Relaxed surfaces of C7Ta8Pt2 (P-3m1)

Miller indices refer to the conventional cell with roughly a = 3.1 Å, c = 24.0 Å. A slab's termination, or an adsorbate's site, needn't be the most stable one. Unless it was free, the lattice is the bulk crystal's, which may come from another functional.

A (0001) slab (7 C, 2 Pt and 8 Ta atoms), relaxed in PBEsol:
17
Lattice="3.1237 0 0 -1.5618 2.7052 0 0 0 36.8391" pbc="T T F"
Pt 0 1.803 7.508
Ta 1.562 0.902 9.481
C 0 0 10.676
Ta 0 1.803 11.965
C 1.562 0.902 13.278
Ta 0 0 14.582
C 0 1.803 15.845
Ta 1.562 0.902 17.122
C 0 0 18.42
Ta 0 1.803 19.717
C 1.562 0.902 20.994
Ta 0 0 22.257
C 0 1.803 23.561
Ta 1.562 0.902 24.874
C 0 0 26.163
Ta 0 1.803 27.358
Pt 1.562 0.902 29.331

A (01-16) slab (35 C, 10 Pt and 40 Ta atoms), relaxed in PBEsol:
85
Lattice="3.1237 0 0 0 29.0426 0 0 0 24.3568" pbc="T T F"
C 1.562 15.118 7.263
C 1.562 18.316 7.297
C 1.562 21.448 7.399
Ta 0 16.742 7.468
Ta 0 19.878 7.529
C 1.562 24.606 7.518
Ta 0 13.69 7.578
Ta 0 23.02 7.661
C 1.562 27.733 7.669
C 1.562 1.839 7.806
Ta 0 26.164 7.791
Ta 0 0.266 7.935
C 1.562 5.004 7.915
Pt 1.562 8.83 8.038
Ta 0 3.377 8.073
Ta 0 6.454 8.177
Pt 1.562 11.641 8.324
Ta 1.562 15.177 9.545
C 0 16.689 9.541
Ta 1.562 18.222 9.607
C 0 19.814 9.608
Ta 1.562 21.41 9.698
C 0 22.94 9.76
Ta 1.562 24.479 9.814
C 0 26.068 9.88
C 0 0.158 10.03
Ta 1.562 27.653 9.969
Ta 1.562 1.698 10.099
C 0 3.285 10.159
Ta 1.562 4.885 10.234
Pt 0 10.21 10.16
Pt 0 13.069 10.211
C 0 6.442 10.288
Ta 1.562 7.933 10.399
Ta 0 16.648 11.667
C 1.562 18.133 11.796
Ta 0 19.7 11.857
C 1.562 21.276 11.908
Ta 0 22.845 11.968
C 1.562 24.402 12.04
Ta 0 25.96 12.115
Ta 0 0.059 12.242
Pt 1.562 11.587 12.159
Pt 1.562 14.432 12.198
C 1.562 27.531 12.178
C 1.562 1.616 12.316
Ta 0 3.174 12.388
C 1.562 4.743 12.448
Ta 0 6.319 12.5
C 1.562 7.886 12.561
Ta 0 9.371 12.69
Ta 1.562 18.086 13.958
Pt 0 12.95 14.146
C 0 19.576 14.068
Ta 1.562 21.134 14.123
Pt 0 15.809 14.197
C 0 22.734 14.198
Ta 1.562 24.321 14.257
C 0 25.861 14.327
Ta 1.562 27.408 14.388
Ta 1.562 1.54 14.543
C 0 28.994 14.477
C 0 3.079 14.597
Ta 1.562 4.609 14.658
C 0 6.205 14.749
Ta 1.562 7.797 14.749
C 0 9.33 14.816
Ta 1.562 10.842 14.812
Pt 1.562 14.378 16.033
Ta 0 19.565 16.18
Pt 1.562 17.189 16.319
Ta 0 22.642 16.284
C 1.562 21.015 16.442
Ta 0 25.753 16.421
C 1.562 24.18 16.551
Ta 0 28.897 16.566
Ta 0 2.999 16.696
C 1.562 27.328 16.688
C 1.562 1.413 16.839
Ta 0 6.141 16.828
Ta 0 12.329 16.779
Ta 0 9.277 16.889
C 1.562 4.571 16.957
C 1.562 7.703 17.06
C 1.562 10.9 17.094
